Relaxed structures: P31c Si3N4(10-10) on Cmce Bi2TeO6(010)

2 cells of Si3N4(10-10) on 3 of Bi2TeO6(010), with [0001] along [001]; the film is strained by +3.9% and −4.3% in the plane and +0.1% along its normal. The learned potential PET-MAD placed the film on the substrate, for up to three pairs of terminations. DFT then relaxed up to 6 Å on each side of the interface, with the rest of the substrate held and the rest of the film rigid, and the same atoms of each slab alone.

The interface (36 Bi, 96 N, 108 O, 72 Si and 18 Te atoms), relaxed in r2SCAN+rVV10:
330
Lattice="0 5.3732 0 -16.0861 0 0 0 0 60.48" pbc="T T F"
O -14.815 0.973 7.573
O -9.453 0.973 7.573
O -4.091 0.973 7.573
O -12.133 1.718 7.571
O -6.771 1.718 7.571
O -1.409 1.718 7.571
Bi -13.179 0.309 8.621
Bi -7.817 0.309 8.621
Bi -2.455 0.309 8.621
Bi -15.861 2.377 8.63
Bi -10.499 2.377 8.63
Bi -5.137 2.377 8.63
O -10.877 0.562 9.895
O -5.514 0.562 9.895
O -0.152 0.562 9.895
O -13.557 2.119 9.898
O -8.195 2.119 9.898
O -2.833 2.119 9.898
O -11.859 3.772 11.213
O -6.497 3.772 11.213
O -1.135 3.772 11.213
O -14.541 4.286 11.212
O -9.179 4.286 11.212
O -3.817 4.286 11.212
Te -10.761 0.004 11.704
Te -5.399 0.004 11.704
Te -0.037 0.004 11.704
Te -13.443 2.679 11.705
Te -8.081 2.679 11.705
Te -2.719 2.679 11.705
O -12.342 1.099 12.171
O -6.98 1.099 12.171
O -1.618 1.099 12.171
O -15.024 1.587 12.168
O -9.662 1.587 12.168
O -4.3 1.587 12.168
O -13.405 3.08 13.541
O -8.043 3.08 13.541
O -2.681 3.08 13.541
O -10.724 4.98 13.541
O -5.362 4.98 13.541
O 0 4.98 13.541
Bi -10.724 2.739 14.555
Bi -5.362 2.739 14.555
Bi 0 2.739 14.555
Bi -13.405 5.321 14.555
Bi -8.043 5.321 14.555
Bi -2.681 5.321 14.555
O -14.746 4.03 15.823
O -12.065 4.03 15.823
O -9.384 4.03 15.823
O -6.703 4.03 15.823
O -4.021 4.03 15.823
O -1.341 4.03 15.823
O -14.746 1.343 15.861
O -12.065 1.343 15.861
O -9.384 1.343 15.861
O -6.702 1.343 15.861
O -4.021 1.343 15.861
O -1.341 1.343 15.861
Bi -10.724 0.052 17.129
Bi -5.362 0.052 17.129
Bi 0 0.052 17.129
Bi -13.405 2.635 17.129
Bi -8.043 2.635 17.129
Bi -2.681 2.635 17.129
O -13.405 0.393 18.143
O -8.043 0.393 18.143
O -2.681 0.393 18.143
O -10.724 2.293 18.143
O -5.362 2.293 18.143
O 0 2.293 18.143
O -14.746 4.03 19.523
O -12.065 4.03 19.523
O -9.384 4.03 19.523
O -6.702 4.03 19.523
O -4.021 4.03 19.523
O -1.341 4.03 19.523
Te -13.405 0 19.965
Te -8.043 0 19.965
Te -2.681 0 19.965
Te -10.724 2.687 19.965
Te -5.362 2.687 19.965
Te 0 2.687 19.965
O -14.746 1.343 20.407
O -12.065 1.343 20.407
O -9.384 1.343 20.407
O -6.703 1.343 20.407
O -4.021 1.343 20.407
O -1.341 1.343 20.407
O -10.724 3.08 21.787
O -5.362 3.08 21.787
O 0 3.08 21.787
O -13.405 4.98 21.787
O -8.043 4.98 21.787
O -2.681 4.98 21.787
Bi -13.405 2.739 22.801
Bi -8.043 2.739 22.801
Bi -2.681 2.739 22.801
Bi -10.724 5.321 22.801
Bi -5.362 5.321 22.801
Bi 0 5.321 22.801
O -14.746 1.343 24.107
O -12.065 1.343 24.107
O -9.384 1.343 24.107
O -6.702 1.343 24.107
O -4.021 1.343 24.107
O -1.341 1.343 24.107
O -14.746 4.03 24.069
O -12.065 4.03 24.069
O -9.384 4.03 24.069
O -6.703 4.03 24.069
O -4.021 4.03 24.069
O -1.341 4.03 24.069
Bi -13.405 0.052 25.375
Bi -8.043 0.052 25.375
Bi -2.681 0.052 25.375
Bi -10.724 2.635 25.375
Bi -5.362 2.635 25.375
Bi 0 2.635 25.375
O -10.724 0.393 26.389
O -5.362 0.393 26.389
O 0 0.393 26.389
O -13.405 2.293 26.389
O -8.043 2.293 26.389
O -2.681 2.293 26.389
O -1.023 3.735 27.797
O -6.452 3.821 27.821
O -14.437 4.307 27.771
O -3.717 4.281 27.848
O -11.783 3.774 27.949
O -9.108 4.31 27.93
Te -10.738 0.035 28.215
Te -5.277 0.02 28.234
Te -13.445 2.7 28.219
Te -7.985 2.686 28.2
Te -2.626 2.657 28.243
Te -16.078 5.354 28.213
O -1.597 0.991 28.597
O -12.309 1.109 28.645
O -6.904 1.12 28.568
O -15.012 1.633 28.576
O -9.594 1.605 28.614
O -4.256 1.647 28.609
O -15.861 4.964 30.017
O -7.945 3.009 30.069
O -2.455 2.993 30.06
O -13.471 3.053 30.083
O -5.306 5.039 30.057
O -10.611 5.112 30.093
Bi -8.323 5.288 30.59
Bi -11.15 2.866 31.07
Bi -13.507 5.348 31.144
Bi -16.084 2.604 31.203
Bi -2.88 5.17 31.339
Bi -5.728 2.803 31.358
O -7.025 4.274 32.206
O -15.025 4.202 32.315
N -1.091 0.703 32.471
O -9.646 2.943 32.536
N -9.066 0.355 32.584
O -12.198 4.157 32.59
N -14.555 1.318 32.687
N -11.765 1.419 32.672
N -3.662 1.469 32.748
O -1.496 3.279 32.657
O -4.156 4.13 32.756
N -6.438 1.406 32.917
Si -15.732 0.074 33.145
Si -10.088 1.54 33.233
Si -7.514 0.095 33.251
Si -2.081 1.872 33.28
Si -13.137 1.549 33.698
Si -5 1.434 33.827
Si -12.172 4.231 34.277
Si -4.128 4.201 34.408
N -13.152 0.179 34.751
N -13.093 2.867 34.772
N -15.89 5.105 34.818
N -5.062 0.136 34.922
N -10.009 1.437 34.948
N -4.976 2.806 34.857
N -7.78 5.031 34.885
N -1.948 1.549 34.971
N -10.655 4.13 35.185
N -2.595 4.184 35.252
Si -1.377 0.015 35.519
Si -9.396 5.298 35.505
Si -14.484 5.338 35.846
Si -6.432 5.31 35.934
Si -10.458 2.644 36.089
Si -2.4 2.698 36.148
Si -13.434 2.644 36.459
Si -5.382 2.604 36.515
N -14.665 1.457 36.72
N -6.616 1.429 36.783
N -14.134 4.131 37.028
N -11.844 2.35 37.109
N -3.781 2.336 37.139
N -6.093 4.084 37.066
N -9.04 0.185 37.194
N -0.991 0.218 37.2
N -9.155 2.875 37.236
N -1.089 2.904 37.265
Si -8.118 1.572 37.64
Si -0.054 1.594 37.636
Si -9.189 4.251 38.269
Si -1.144 4.28 38.278
Si -11.634 2.677 38.805
Si -3.591 2.677 38.805
Si -14.191 4.271 38.765
Si -6.149 4.271 38.765
N -10.763 4.163 39.035
N -2.72 4.163 39.035
N -13.299 2.904 39.325
N -5.256 2.904 39.325
N -13.299 0.217 39.387
N -5.256 0.217 39.387
N -15.845 1.581 39.356
N -7.802 1.581 39.356
N -15.846 4.265 39.355
N -7.802 4.265 39.355
N -10.762 1.476 39.679
N -2.719 1.476 39.679
Si -14.192 1.585 39.948
Si -6.149 1.585 39.948
Si -11.635 5.364 39.909
Si -3.592 5.364 39.909
Si -9.186 1.574 40.441
Si -1.143 1.574 40.441
Si -8.098 4.267 41.072
Si -0.055 4.267 41.072
N -9.14 0.194 41.462
N -1.097 0.194 41.462
N -9.036 2.894 41.503
N -0.993 2.894 41.503
N -11.837 5.013 41.589
N -3.794 5.013 41.589
N -14.101 1.444 41.667
N -6.058 1.444 41.667
N -14.659 4.144 41.984
N -6.616 4.144 41.984
Si -13.426 5.33 42.24
Si -5.383 5.33 42.24
Si -10.449 5.33 42.586
Si -2.406 5.33 42.586
Si -14.473 2.643 42.838
Si -6.429 2.643 42.838
Si -9.405 2.643 43.181
Si -1.362 2.643 43.181
N -10.64 1.458 43.438
N -2.597 1.458 43.438
N -15.86 2.325 43.836
N -7.817 2.325 43.836
N -10.078 4.131 43.756
N -2.035 4.131 43.756
N -13.056 0.205 43.918
N -5.013 0.205 43.918
N -13.162 2.88 43.96
N -5.119 2.88 43.96
Si -12.12 1.579 44.35
Si -4.077 1.579 44.35
Si -13.209 4.259 44.981
Si -5.165 4.259 44.981
Si -15.656 2.677 45.516
Si -7.613 2.677 45.516
Si -10.17 4.271 45.475
Si -2.127 4.271 45.475
N -14.784 4.163 45.745
N -6.741 4.163 45.745
N -9.277 2.904 46.036
N -1.234 2.904 46.036
N -9.278 0.217 46.097
N -1.235 0.217 46.097
N -11.823 1.581 46.067
N -3.78 1.581 46.067
N -11.824 4.265 46.066
N -3.781 4.265 46.066
N -14.784 1.476 46.39
N -6.741 1.476 46.39
Si -15.656 5.364 46.619
Si -7.613 5.364 46.619
Si -10.17 1.585 46.658
Si -2.127 1.585 46.658
Si -13.207 1.574 47.152
Si -5.164 1.574 47.152
Si -12.097 4.173 47.787
Si -4.054 4.173 47.787
N -13.111 0.16 48.139
N -5.068 0.16 48.139
N -13.023 2.81 48.27
N -4.98 2.81 48.27
N -15.887 5.002 48.286
N -7.844 5.002 48.286
N -10.127 1.428 48.386
N -2.084 1.428 48.386
N -10.607 4.026 48.661
N -2.564 4.026 48.661
Si -9.468 5.287 48.868
Si -1.425 5.287 48.868
Si -14.468 5.329 49.202
Si -6.425 5.329 49.202
Si -10.38 2.593 49.693
Si -2.337 2.593 49.693
Si -13.398 2.659 49.946
Si -5.355 2.659 49.946
N -14.607 1.418 50.156
N -6.564 1.418 50.156
N -14.105 4.162 50.384
N -6.062 4.162 50.384
N -9.211 0.19 50.49
N -1.168 0.19 50.49
N -11.842 2.503 50.718
N -3.799 2.503 50.718
N -8.934 2.818 50.826
N -0.89 2.818 50.826
Si -8.066 1.37 51.007
Si -0.023 1.37 51.007
Si -9.137 4.389 51.773
Si -1.094 4.389 51.773
Si -14.384 4.408 52.072
Si -6.341 4.408 52.072
Si -11.822 3.336 52.278
Si -3.779 3.336 52.278
N -15.743 0.014 52.428
N -7.7 0.014 52.428
N -10.485 4.14 52.687
N -2.442 4.14 52.687
N -13.341 3.505 52.927
N -5.298 3.505 52.927

The strained slab of P31c Si3N4(10-10) alone (96 N and 72 Si atoms), relaxed in r2SCAN+rVV10:
168
Lattice="0 5.3732 0 -16.0861 0 0 0 0 33.6" pbc="T T F"
N -9.047 0.496 6.534
N -1.238 0.97 6.652
N -6.335 1.436 6.794
N -14.492 1.409 6.968
N -11.842 0.328 7.268
Si -7.601 0.588 7.316
N -3.673 2.714 7.26
Si -15.864 0.704 7.406
Si -10.296 0.907 7.442
Si -2.268 1.831 7.545
Si -5.095 1.702 7.842
Si -13.16 1.35 7.93
Si -4.071 4.012 8.53
Si -12.085 4.471 8.617
N -4.884 0.171 8.771
N -12.865 2.887 8.796
N -15.95 5.18 8.915
N -7.688 5.173 8.888
N -9.975 1.423 9.068
N -5.274 2.916 9.06
N -13.189 0.212 9.245
N -2.079 1.479 9.204
N -2.589 4.119 9.45
N -10.521 4.151 9.354
Si -9.259 5.315 9.666
Si -1.41 5.349 9.691
Si -6.282 5.33 9.924
Si -14.612 5.34 10.08
Si -10.434 2.631 10.216
Si -2.43 2.661 10.367
Si -13.414 2.649 10.53
Si -5.443 2.644 10.703
N -6.58 1.395 10.912
N -14.702 1.506 10.873
N -11.836 2.392 11.242
N -14.217 4.083 11.186
N -6.077 4.162 11.199
N -8.981 0.156 11.339
N -3.831 2.34 11.3
N -0.959 0.201 11.355
N -9.133 2.837 11.385
N -1.123 2.888 11.452
Si -8.074 1.541 11.784
Si -0.058 1.612 11.801
Si -9.183 4.224 12.412
Si -1.143 4.28 12.444
Si -14.193 4.277 12.915
Si -6.15 4.277 12.915
Si -11.636 2.683 12.955
Si -3.592 2.683 12.955
N -10.764 4.169 13.185
N -2.721 4.169 13.185
N -13.3 0.223 13.537
N -5.258 0.223 13.537
N -15.846 1.587 13.506
N -7.803 1.587 13.506
N -13.3 2.909 13.475
N -5.257 2.909 13.475
N -15.847 4.271 13.505
N -7.804 4.271 13.505
N -10.763 1.482 13.829
N -2.72 1.482 13.829
Si -14.193 1.591 14.098
Si -6.15 1.591 14.098
Si -11.636 5.37 14.059
Si -3.593 5.37 14.059
Si -9.187 1.579 14.591
Si -1.144 1.579 14.591
Si -8.1 4.273 15.222
Si -0.057 4.273 15.222
N -9.141 0.2 15.612
N -1.098 0.2 15.612
N -9.037 2.9 15.653
N -0.994 2.9 15.653
N -11.839 5.019 15.739
N -3.796 5.019 15.739
N -14.103 1.45 15.817
N -6.059 1.45 15.817
N -14.661 4.15 16.134
N -6.618 4.15 16.134
Si -13.427 5.335 16.39
Si -5.384 5.335 16.39
Si -10.451 5.336 16.736
Si -2.408 5.336 16.736
Si -14.474 2.649 16.988
Si -6.431 2.649 16.988
Si -9.406 2.648 17.331
Si -1.363 2.648 17.331
N -10.641 1.464 17.588
N -2.598 1.464 17.588
N -10.079 4.137 17.906
N -2.036 4.137 17.906
N -15.861 2.33 17.985
N -7.818 2.33 17.985
N -13.058 0.211 18.068
N -5.015 0.211 18.068
N -13.163 2.885 18.11
N -5.12 2.885 18.11
Si -12.122 1.585 18.5
Si -4.079 1.585 18.5
Si -13.21 4.265 19.131
Si -5.167 4.265 19.131
Si -10.171 4.277 19.625
Si -2.128 4.277 19.625
Si -15.657 2.683 19.666
Si -7.614 2.683 19.666
N -14.786 4.169 19.896
N -6.743 4.169 19.896
N -9.279 0.223 20.247
N -1.236 0.223 20.247
N -11.825 1.587 20.217
N -3.782 1.587 20.217
N -9.278 2.909 20.186
N -1.235 2.909 20.186
N -11.825 4.271 20.216
N -3.782 4.271 20.216
N -14.785 1.482 20.54
N -6.742 1.482 20.54
Si -10.172 1.591 20.808
Si -2.128 1.591 20.808
Si -15.658 5.37 20.769
Si -7.615 5.37 20.769
Si -13.209 1.579 21.302
Si -5.166 1.579 21.302
Si -12.098 4.179 21.937
Si -4.055 4.179 21.937
N -13.112 0.166 22.289
N -5.069 0.166 22.289
N -13.024 2.816 22.421
N -4.981 2.816 22.421
N -15.889 5.008 22.436
N -7.846 5.008 22.436
N -10.129 1.434 22.536
N -2.085 1.434 22.536
N -10.608 4.032 22.811
N -2.565 4.032 22.811
Si -9.47 5.293 23.018
Si -1.427 5.293 23.018
Si -14.469 5.335 23.352
Si -6.426 5.335 23.352
Si -10.381 2.599 23.843
Si -2.338 2.599 23.843
Si -13.399 2.665 24.096
Si -5.356 2.665 24.096
N -14.608 1.424 24.306
N -6.565 1.424 24.306
N -14.107 4.168 24.534
N -6.064 4.168 24.534
N -9.212 0.196 24.64
N -1.169 0.196 24.64
N -11.844 2.509 24.868
N -3.801 2.509 24.868
N -8.935 2.824 24.976
N -0.892 2.824 24.976
Si -8.068 1.376 25.157
Si -0.025 1.376 25.157
Si -9.138 4.395 25.923
Si -1.095 4.395 25.923
Si -14.385 4.413 26.222
Si -6.342 4.413 26.222
Si -11.823 3.341 26.428
Si -3.78 3.341 26.428
N -15.744 0.02 26.578
N -7.701 0.02 26.578
N -10.486 4.146 26.837
N -2.443 4.146 26.837
N -13.342 3.511 27.077
N -5.299 3.511 27.077

The interface (36 Bi, 96 N, 108 O, 72 Si and 18 Te atoms), relaxed in r2SCAN+rVV10:
330
Lattice="0 5.3732 0 -16.0861 0 0 0 0 60.48" pbc="T T F"
O -14.815 0.973 7.46
O -9.453 0.973 7.46
O -4.091 0.973 7.46
O -12.133 1.718 7.458
O -6.771 1.718 7.458
O -1.409 1.718 7.458
Bi -13.179 0.309 8.509
Bi -7.817 0.309 8.509
Bi -2.455 0.309 8.509
Bi -15.861 2.377 8.517
Bi -10.499 2.377 8.517
Bi -5.137 2.377 8.517
O -10.877 0.562 9.782
O -5.514 0.562 9.782
O -0.152 0.562 9.782
O -13.557 2.119 9.785
O -8.195 2.119 9.785
O -2.833 2.119 9.785
O -11.859 3.772 11.101
O -6.497 3.772 11.101
O -1.135 3.772 11.101
O -14.541 4.286 11.1
O -9.179 4.286 11.1
O -3.817 4.286 11.1
Te -10.761 0.004 11.591
Te -5.399 0.004 11.591
Te -0.037 0.004 11.591
Te -13.443 2.679 11.593
Te -8.081 2.679 11.593
Te -2.719 2.679 11.593
O -12.342 1.099 12.058
O -6.98 1.099 12.058
O -1.618 1.099 12.058
O -15.024 1.587 12.055
O -9.662 1.587 12.055
O -4.3 1.587 12.055
O -13.405 3.08 13.429
O -8.043 3.08 13.429
O -2.681 3.08 13.429
O -10.724 4.98 13.429
O -5.362 4.98 13.429
O 0 4.98 13.429
Bi -10.724 2.739 14.443
Bi -5.362 2.739 14.443
Bi 0 2.739 14.443
Bi -13.405 5.321 14.443
Bi -8.043 5.321 14.443
Bi -2.681 5.321 14.443
O -14.746 1.343 15.749
O -12.065 1.343 15.749
O -9.384 1.343 15.749
O -6.702 1.343 15.749
O -4.021 1.343 15.749
O -1.341 1.343 15.749
O -14.746 4.03 15.711
O -12.065 4.03 15.711
O -9.384 4.03 15.711
O -6.703 4.03 15.711
O -4.021 4.03 15.711
O -1.341 4.03 15.711
Bi -10.724 0.052 17.016
Bi -5.362 0.052 17.016
Bi 0 0.052 17.016
Bi -13.405 2.635 17.016
Bi -8.043 2.635 17.016
Bi -2.681 2.635 17.016
O -13.405 0.393 18.031
O -8.043 0.393 18.031
O -2.681 0.393 18.031
O -10.724 2.293 18.031
O -5.362 2.293 18.031
O 0 2.293 18.031
O -14.746 4.03 19.411
O -12.065 4.03 19.411
O -9.384 4.03 19.411
O -6.702 4.03 19.411
O -4.021 4.03 19.411
O -1.341 4.03 19.411
Te -13.405 0 19.852
Te -8.043 0 19.852
Te -2.681 0 19.852
Te -10.724 2.687 19.852
Te -5.362 2.687 19.852
Te 0 2.687 19.852
O -14.746 1.343 20.294
O -12.065 1.343 20.294
O -9.384 1.343 20.294
O -6.703 1.343 20.294
O -4.021 1.343 20.294
O -1.341 1.343 20.294
O -10.724 3.08 21.674
O -5.362 3.08 21.674
O 0 3.08 21.674
O -13.405 4.98 21.674
O -8.043 4.98 21.674
O -2.681 4.98 21.674
Bi -13.405 2.739 22.688
Bi -8.043 2.739 22.688
Bi -2.681 2.739 22.688
Bi -10.724 5.321 22.688
Bi -5.362 5.321 22.688
Bi 0 5.321 22.688
O -14.746 1.343 23.994
O -12.065 1.343 23.994
O -9.384 1.343 23.994
O -6.702 1.343 23.994
O -4.021 1.343 23.994
O -1.341 1.343 23.994
O -14.746 4.03 23.956
O -12.065 4.03 23.956
O -9.384 4.03 23.956
O -6.703 4.03 23.956
O -4.021 4.03 23.956
O -1.341 4.03 23.956
Bi -13.405 0.052 25.262
Bi -8.043 0.052 25.262
Bi -2.681 0.052 25.262
Bi -10.724 2.635 25.262
Bi -5.362 2.635 25.262
Bi 0 2.635 25.262
O -10.724 0.393 26.276
O -5.362 0.393 26.276
O 0 0.393 26.276
O -13.405 2.293 26.276
O -8.043 2.293 26.276
O -2.681 2.293 26.276
O -11.776 3.769 27.714
O -6.405 3.757 27.735
O -1.086 3.808 27.65
O -14.446 4.283 27.69
O -9.112 4.267 27.694
O -3.763 4.276 27.677
Te -16.073 0.003 28.092
Te -10.676 0 28.124
Te -5.334 0.01 28.096
Te -13.379 2.679 28.088
Te -8.022 2.675 28.106
Te -2.641 2.704 28.132
O -6.898 1.098 28.521
O -9.635 1.638 28.52
O -4.232 1.598 28.541
O -12.295 1.07 28.567
O -1.562 1.076 28.555
O -14.916 1.569 28.561
O -7.912 3.139 29.931
O -13.274 3.18 29.913
O -15.934 4.826 29.87
O -5.268 4.927 29.929
O -2.613 3.2 29.951
O -10.606 4.948 29.965
Bi -5.83 2.976 30.68
Bi -13.919 5.055 30.708
Bi -10.742 3.01 30.974
Bi -2.688 5.191 31.06
O -12.073 4.276 32.198
O -1.05 4.886 32.2
O -14.45 3.686 32.33
O -3.945 4.035 32.319
O -6.467 3.89 32.409
O -9.514 3.287 32.54
Bi -0.451 3.042 32.96
Bi -8.948 5.25 33.085
Si -13.165 3.975 33.397
Si -5.17 4.133 33.424
N -13.468 0.097 34.217
N -5.41 0.253 34.262
N -2.595 1.047 34.333
N -10.587 0.661 34.491
N -12.812 2.762 34.512
N -4.918 2.916 34.573
N -15.766 4.091 34.686
N -7.796 4.376 34.705
Si -12.182 1.131 34.755
Si -4.16 1.35 34.759
N -16.051 1.454 34.98
N -8.037 1.522 34.99
Si -14.977 0.149 35.136
Si -6.861 0.311 35.232
Si -1.621 1.203 35.69
Si -7.954 3.066 35.719
Si -9.631 1.228 35.816
Si -15.925 2.926 35.882
Si -12.96 2.946 36.265
Si -4.988 3.056 36.293
N -9.547 2.855 36.413
N -12.206 1.436 36.5
N -4.203 1.564 36.54
N -1.447 2.775 36.491
N -14.6 0.175 36.852
N -6.518 0.273 36.93
N -14.557 2.928 36.917
N -6.619 3.042 36.874
N -12.05 4.211 36.904
N -3.998 4.278 36.911
N -1.371 0.06 37.007
N -9.411 0.102 37.109
Si -2.321 3.993 37.341
Si -12.956 0.215 37.42
Si -4.855 0.301 37.445
Si -10.37 4.025 37.355
Si -15.971 0.219 37.92
Si -7.902 0.248 37.971
Si -14.886 2.94 38.6
Si -6.854 2.97 38.584
N -15.818 1.552 38.99
N -7.788 1.596 39.003
N -15.913 4.244 38.982
N -7.853 4.276 39.021
N -12.815 0.166 39.14
N -10.569 3.731 39.059
N -2.526 3.737 39.059
N -4.751 0.176 39.159
N -13.396 2.847 39.475
N -5.353 2.847 39.475
Si -12.163 4.033 39.731
Si -4.12 4.033 39.731
Si -9.186 4.033 40.077
Si -1.143 4.033 40.077
Si -13.209 1.347 40.329
Si -5.166 1.347 40.329
Si -8.142 1.346 40.673
Si -0.099 1.346 40.673
N -9.376 0.162 40.929
N -1.333 0.162 40.929
N -8.815 2.835 41.247
N -0.771 2.835 41.247
N -14.596 1.028 41.327
N -6.553 1.028 41.327
N -11.793 4.282 41.409
N -3.75 4.282 41.409
N -11.898 1.583 41.452
N -3.855 1.583 41.452
Si -10.857 0.283 41.841
Si -2.814 0.283 41.841
Si -11.945 2.962 42.472
Si -3.902 2.962 42.472
Si -14.392 1.381 43.007
Si -6.349 1.381 43.007
Si -8.907 2.974 42.967
Si -0.864 2.974 42.967
N -13.521 2.866 43.237
N -5.478 2.866 43.237
N -16.057 1.607 43.527
N -8.014 1.607 43.527
N -10.56 0.285 43.558
N -2.517 0.285 43.558
N -10.56 2.968 43.557
N -2.518 2.968 43.557
N -16.057 4.294 43.589
N -8.014 4.294 43.589
N -13.52 0.179 43.881
N -5.477 0.179 43.881
Si -8.907 0.289 44.15
Si -0.864 0.289 44.15
Si -14.393 4.068 44.111
Si -6.35 4.068 44.111
Si -11.944 0.277 44.643
Si -3.901 0.277 44.643
Si -10.856 2.971 45.274
Si -2.813 2.971 45.274
N -11.794 1.597 45.705
N -3.751 1.597 45.705
N -11.898 4.271 45.664
N -3.855 4.271 45.664
N -14.595 3.716 45.791
N -6.552 3.716 45.791
N -8.816 0.147 45.869
N -0.773 0.147 45.869
N -9.374 2.847 46.186
N -1.332 2.847 46.186
Si -8.141 4.033 46.442
Si -0.098 4.033 46.442
Si -13.208 4.033 46.788
Si -5.165 4.033 46.788
Si -9.188 1.347 47.04
Si -1.145 1.347 47.04
Si -12.163 1.346 47.384
Si -4.12 1.346 47.384
N -13.398 0.162 47.64
N -5.355 0.162 47.64
N -10.575 1.028 48.038
N -2.532 1.028 48.038
N -12.836 2.835 47.958
N -4.793 2.835 47.958
N -15.907 1.585 48.105
N -7.864 1.585 48.105
N -15.839 4.266 48.11
N -7.796 4.266 48.11
Si -14.906 0.272 48.51
Si -6.863 0.272 48.51
Si -15.968 2.93 49.16
Si -7.925 2.93 49.16
Si -12.947 2.919 49.657
Si -4.904 2.919 49.657
Si -10.347 1.343 49.769
Si -2.304 1.343 49.769
N -9.401 2.799 50.06
N -1.358 2.799 50.06
N -14.622 0.291 50.204
N -6.579 0.291 50.204
N -12.054 1.539 50.178
N -4.011 1.539 50.178
N -14.592 2.922 50.205
N -6.549 2.922 50.205
N -12.213 4.155 50.531
N -4.17 4.155 50.531
Si -12.983 0.248 50.711
N -9.502 0.186 50.723
Si -4.94 0.248 50.711
N -1.459 0.186 50.723
Si -15.949 0.303 51.362
Si -7.906 0.303 51.362
Si -9.639 3.901 51.436
Si -1.596 3.901 51.436
Si -14.97 3.026 51.89
Si -6.927 3.026 51.89
N -8.045 4.187 52.159
N -0.002 4.187 52.159
Si -12.126 3.876 52.317
Si -4.083 3.876 52.317
N -12.87 0.112 52.513
N -4.827 0.112 52.513
N -15.433 1.458 52.53
N -7.389 1.458 52.53
N -10.625 3.437 52.671
N -2.582 3.437 52.671
N -13.479 2.939 52.843
N -5.436 2.939 52.843
Si -13.826 1.317 53.033
Si -5.782 1.317 53.033

The strained slab of P31c Si3N4(10-10) alone (96 N and 72 Si atoms), relaxed in r2SCAN+rVV10:
168
Lattice="0 5.3732 0 -16.0861 0 0 0 0 32" pbc="T T F"
Si -13.806 4.055 6.525
Si -5.763 4.055 6.525
N -13.461 0.298 6.709
N -5.418 0.299 6.71
N -10.615 0.809 6.858
N -2.572 0.809 6.858
N -12.853 2.849 7.026
N -4.81 2.849 7.026
N -15.416 4.195 7.026
N -7.373 4.195 7.026
Si -12.115 1.25 7.232
Si -4.072 1.25 7.232
N -16.071 1.557 7.381
N -8.028 1.557 7.382
Si -14.958 0.391 7.659
Si -6.915 0.391 7.66
Si -9.627 1.265 8.097
Si -1.583 1.265 8.098
Si -15.94 3.04 8.19
Si -7.897 3.04 8.19
N -9.499 2.918 8.811
N -1.456 2.918 8.811
Si -12.979 2.995 8.837
Si -4.936 2.995 8.837
N -12.21 1.52 9.012
N -4.167 1.52 9.012
N -14.585 0.282 9.347
N -6.542 0.282 9.347
N -14.618 3.024 9.352
N -6.575 3.024 9.352
N -12.045 4.279 9.367
N -4.002 4.279 9.367
N -9.378 0.151 9.456
N -1.335 0.151 9.456
Si -10.338 4.083 9.761
Si -2.296 4.083 9.761
Si -12.936 0.281 9.896
Si -4.893 0.282 9.896
Si -15.966 0.29 10.391
Si -7.923 0.29 10.391
Si -14.904 3.002 11.046
Si -6.861 3.002 11.046
N -15.837 1.625 11.446
N -7.793 1.625 11.446
N -15.905 4.315 11.447
N -7.862 4.315 11.447
N -10.561 3.791 11.482
N -2.518 3.791 11.483
N -12.816 0.201 11.604
N -4.773 0.201 11.604
N -13.396 2.885 11.919
N -5.352 2.885 11.919
Si -12.162 4.07 12.175
Si -4.119 4.07 12.175
Si -9.185 4.071 12.521
Si -1.142 4.071 12.521
Si -13.209 1.384 12.772
Si -5.165 1.384 12.772
Si -8.141 1.383 13.116
Si -0.098 1.383 13.116
N -9.376 0.199 13.373
N -1.333 0.199 13.373
N -8.814 2.872 13.691
N -0.771 2.872 13.691
N -14.596 1.065 13.77
N -6.553 1.065 13.77
N -11.898 1.62 13.895
N -3.854 1.62 13.895
N -11.792 4.319 13.853
N -3.749 4.319 13.853
Si -10.857 0.32 14.285
Si -2.813 0.32 14.285
Si -11.944 3 14.916
Si -3.901 3 14.916
Si -8.906 3.012 15.41
Si -0.863 3.012 15.41
Si -14.392 1.418 15.45
Si -6.349 1.418 15.45
N -13.521 2.904 15.68
N -5.477 2.904 15.68
N -10.559 0.322 16.002
N -2.516 0.322 16.002
N -16.056 1.644 15.971
N -8.013 1.644 15.971
N -10.56 3.006 16.001
N -2.517 3.006 16.001
N -16.057 4.331 16.032
N -8.014 4.331 16.032
N -13.52 0.216 16.325
N -5.477 0.216 16.325
Si -8.906 0.326 16.593
Si -0.863 0.326 16.593
Si -14.392 4.105 16.554
Si -6.349 4.105 16.554
Si -11.943 0.314 17.087
Si -3.9 0.314 17.087
Si -10.856 3.008 17.717
Si -2.813 3.008 17.717
N -11.793 1.634 18.148
N -3.751 1.634 18.148
N -11.898 4.309 18.108
N -3.854 4.309 18.108
N -14.595 3.754 18.234
N -6.552 3.754 18.234
N -8.816 0.185 18.313
N -0.773 0.185 18.313
N -9.374 2.885 18.63
N -1.331 2.885 18.63
Si -8.14 4.07 18.885
Si -0.097 4.07 18.885
Si -13.207 4.071 19.232
Si -5.164 4.071 19.232
Si -9.187 1.384 19.483
Si -1.144 1.384 19.483
Si -12.163 1.383 19.827
Si -4.12 1.383 19.827
N -13.397 0.199 20.083
N -5.354 0.199 20.083
N -12.835 2.872 20.401
N -4.792 2.872 20.401
N -10.574 1.065 20.481
N -2.531 1.065 20.481
N -15.907 1.622 20.549
N -7.864 1.622 20.549
N -15.838 4.304 20.553
N -7.795 4.304 20.553
Si -14.906 0.309 20.954
Si -6.863 0.309 20.954
Si -15.968 2.968 21.604
Si -7.925 2.968 21.604
Si -12.946 2.956 22.1
Si -4.903 2.956 22.1
Si -10.347 1.38 22.213
Si -2.304 1.38 22.213
N -9.401 2.837 22.503
N -1.358 2.837 22.503
N -14.621 0.329 22.647
N -6.578 0.329 22.647
N -12.053 1.577 22.622
N -4.01 1.577 22.622
N -14.592 2.959 22.649
N -6.549 2.959 22.649
N -12.212 4.192 22.974
N -4.169 4.192 22.974
N -9.501 0.223 23.167
N -1.458 0.223 23.167
Si -12.982 0.285 23.154
Si -4.939 0.285 23.154
Si -15.949 0.34 23.805
Si -7.906 0.34 23.805
Si -9.639 3.938 23.879
Si -1.595 3.938 23.879
Si -14.97 3.063 24.334
Si -6.927 3.063 24.334
N -8.044 4.224 24.603
N -0.001 4.224 24.603
Si -12.125 3.913 24.76
Si -4.082 3.913 24.76
N -12.869 0.149 24.957
N -4.826 0.149 24.957
N -15.432 1.495 24.974
N -7.389 1.495 24.974
N -10.624 3.474 25.115
N -2.581 3.474 25.115
N -13.479 2.976 25.287
N -5.436 2.976 25.287
Si -13.825 1.354 25.476
Si -5.782 1.354 25.476
